Relaxed surfaces of ThCoSi3 (I4mm)

Miller indices refer to the conventional cell with roughly a = 4.1 Å, c = 9.6 Å. A slab's termination, or an adsorbate's site, needn't be the most stable one. Unless it was free, the lattice is the bulk crystal's, which may come from another functional.

A (100) slab (6 Co, 18 Si and 6 Th atoms), relaxed in r2SCAN:
30
Lattice="4.1584 0 0 0 9.4404 0 0 0 26.0161" pbc="T T F"
Si 2.079 8.615 7.699
Si 0 2.327 7.756
Si 0 7.137 7.806
Th 2.079 4.665 7.944
Co 2.079 1.432 8.01
Si 2.079 2.438 9.934
Si 0 3.967 9.869
Co 0 6.213 9.939
Si 2.079 7.148 9.871
Th 0 9.434 9.853
Si 0 2.454 11.948
Co 2.079 1.524 11.98
Th 2.079 4.741 11.99
Si 0 7.188 11.965
Si 2.079 8.703 11.959
Th 0 0.021 14.026
Co 0 6.245 14.036
Si 2.079 2.468 14.051
Si 0 3.983 14.057
Si 2.079 7.174 14.068
Co 2.079 1.493 16.077
Si 0 2.428 16.145
Si 0 7.158 16.082
Si 2.079 8.687 16.148
Th 2.079 4.714 16.163
Co 0 6.152 18.006
Th 0 9.385 18.072
Si 2.079 2.417 18.211
Si 0 3.894 18.317
Si 2.079 7.047 18.26

A (112) slab (6 Co, 18 Si and 6 Th atoms), relaxed in r2SCAN with the first 10 atoms held:
30
Lattice="5.5612 0 0 0 5.8809 0 0 0 29.2992" pbc="T T F"
Si 0.238 0 12.802
Si 3.731 1.47 13.245
Th 0.878 2.94 13.2
Si 3.731 4.411 13.245
Co 2.165 0 14.002
Si 4.245 2.94 15.297
Th 4.884 0 15.696
Si 2.176 1.47 15.741
Si 2.176 4.411 15.741
Co 0.61 2.94 16.498
Si 3.262 0 7.741
Si 1.291 1.378 8.281
Th 3.946 2.94 8.31
Si 1.291 4.503 8.281
Co 5.185 0 9.004
Si 1.78 2.94 10.262
Si 5.292 1.47 10.736
Si 5.292 4.411 10.736
Th 2.454 0 10.784
Co 3.714 2.94 11.489
Si 2.71 0 17.766
Si 0.658 1.461 18.204
Si 0.658 4.42 18.204
Th 3.359 2.94 18.304
Co 4.664 0 18.819
Th 1.948 0 20.59
Si 1.065 2.94 20.605
Si 4.746 1.31 20.715
Si 4.746 4.571 20.715
Co 3.227 2.94 20.91

A (110) slab (10 Co, 30 Si and 10 Th atoms), relaxed in r2SCAN:
50
Lattice="5.8809 0 0 0 9.4404 0 0 0 30.3223" pbc="T T F"
Si 1.687 7.141 8.127
Si 4.194 7.141 8.127
Si 2.94 5.342 8.988
Si 0 0.885 9.25
Th 0 4.735 9.327
Co 0 8.044 9.341
Th 2.94 0.209 9.409
Co 2.94 3.362 9.807
Si 1.485 7.027 10.702
Si 4.396 7.027 10.702
Si 1.309 2.273 10.785
Si 4.572 2.273 10.785
Th 2.94 4.641 12.113
Si 2.94 0.735 12.246
Si 0 5.492 12.163
Co 2.94 7.922 12.166
Th 0 9.402 12.285
Co 0 3.231 12.352
Si 1.506 2.256 13.717
Si 4.375 2.256 13.717
Si 1.509 6.968 13.663
Si 4.372 6.968 13.663
Th 0 4.697 15.121
Si 2.94 5.424 15.095
Co 0 7.889 15.098
Si 0 0.703 15.227
Co 2.94 3.168 15.224
Th 2.94 9.417 15.201
Si 1.434 6.976 16.605
Si 4.447 6.976 16.605
Si 1.432 2.248 16.659
Si 4.449 2.248 16.659
Th 2.94 4.682 18.037
Co 2.94 7.951 17.97
Si 0 5.456 18.077
Si 2.94 0.772 18.16
Co 0 3.202 18.156
Th 0 9.361 18.209
Si 1.631 6.993 19.537
Si 4.25 6.993 19.537
Si 1.455 2.307 19.62
Si 4.425 2.307 19.62
Co 0 8.082 20.516
Th 0 4.929 20.913
Th 2.94 0.015 20.995
Co 2.94 3.323 20.981
Si 2.94 5.605 21.072
Si 0 0.622 21.335
Si 1.253 2.42 22.195
Si 4.628 2.42 22.195

A (101) slab (8 Co, 24 Si and 8 Th atoms), relaxed in r2SCAN with the first 18 atoms held:
40
Lattice="4.1584 0 0 0 10.3157 0 0 0 30.8424" pbc="T T F"
Si 2.079 0.541 12.602
Si 0 5.699 12.602
Si 0 1.933 13.215
Si 2.079 7.091 13.215
Co 0 4.011 14.13
Co 2.079 9.168 14.13
Si 2.079 4.861 14.504
Si 0 10.019 14.504
Th 2.079 1.784 15.421
Th 0 6.942 15.421
Si 0 4.023 16.407
Si 2.079 9.181 16.407
Si 0 0.257 17.02
Si 2.079 5.415 17.02
Co 0 2.334 17.935
Co 2.079 7.492 17.935
Si 2.079 3.185 18.31
Si 0 8.342 18.31
Th 0 10.291 8.163
Si 2.079 2.242 8.8
Si 0 7.352 8.809
Si 0 3.561 9.291
Si 2.079 8.708 9.355
Co 0 5.61 10.333
Co 2.079 0.487 10.367
Si 2.079 6.475 10.503
Si 0 1.367 10.773
Th 2.079 3.494 11.594
Th 0 8.576 11.654
Th 2.079 0.178 19.195
Th 0 5.234 19.307
Si 2.079 7.541 20.146
Si 0 2.423 20.294
Si 0 8.916 20.783
Si 2.079 3.768 21.124
Co 0 0.624 21.633
Co 2.079 5.947 21.601
Si 2.079 1.554 22.019
Si 0 6.7 22.127
Th 2.079 8.902 22.743
